Relaxed surfaces of Mn2Fe3Ga3 (Pmmm)

Miller indices refer to the conventional cell with roughly a = 3.6 Å, b = 3.7 Å, c = 7.6 Å. A slab's termination, or an adsorbate's site, needn't be the most stable one. Unless it was free, the lattice is the bulk crystal's, which may come from another functional.

A (112) slab (15 Fe, 15 Ga and 10 Mn atoms, net moment 72.6 μB), relaxed in r2SCAN:
40
Lattice="5.1831 0 0 0.0864 9.2903 0 0 0 22.9897" pbc="T T F"
Ga 5.137 0.048 6.932
Ga 3.837 2.448 6.926
Mn 2.535 0.152 7.104
Mn 5.147 4.758 7.109
Ga 2.532 4.879 7.104
Fe 1.25 2.445 7.24
Fe 1.234 7.06 7.286
Fe 3.898 7.085 7.354
Ga 1.204 1.008 9.322
Fe 3.814 1.038 9.319
Mn 2.534 3.336 9.314
Fe 1.258 5.672 9.342
Fe 3.851 5.657 9.347
Ga 2.565 7.929 9.304
Ga 5.113 3.413 9.359
Mn 5.168 8.02 9.371
Mn 5.097 1.903 11.478
Ga 2.505 1.993 11.536
Fe 1.231 4.231 11.495
Fe 3.823 4.231 11.495
Ga 5.14 6.469 11.453
Mn 2.548 6.559 11.512
Fe 1.274 8.876 11.495
Ga 3.866 8.876 11.495
Mn 2.477 0.442 13.619
Fe 1.204 2.79 13.648
Fe 3.794 2.805 13.642
Ga 2.532 5.05 13.631
Ga 5.08 0.534 13.686
Mn 5.111 5.127 13.675
Fe 3.832 7.425 13.671
Ga 1.258 7.454 13.668
Fe 3.747 1.377 15.635
Fe 1.228 1.403 15.703
Fe 1.212 6.017 15.75
Ga 5.113 3.583 15.886
Mn 2.498 3.705 15.881
Mn 5.11 8.31 15.886
Ga 3.809 6.014 16.064
Ga 2.508 8.414 16.058
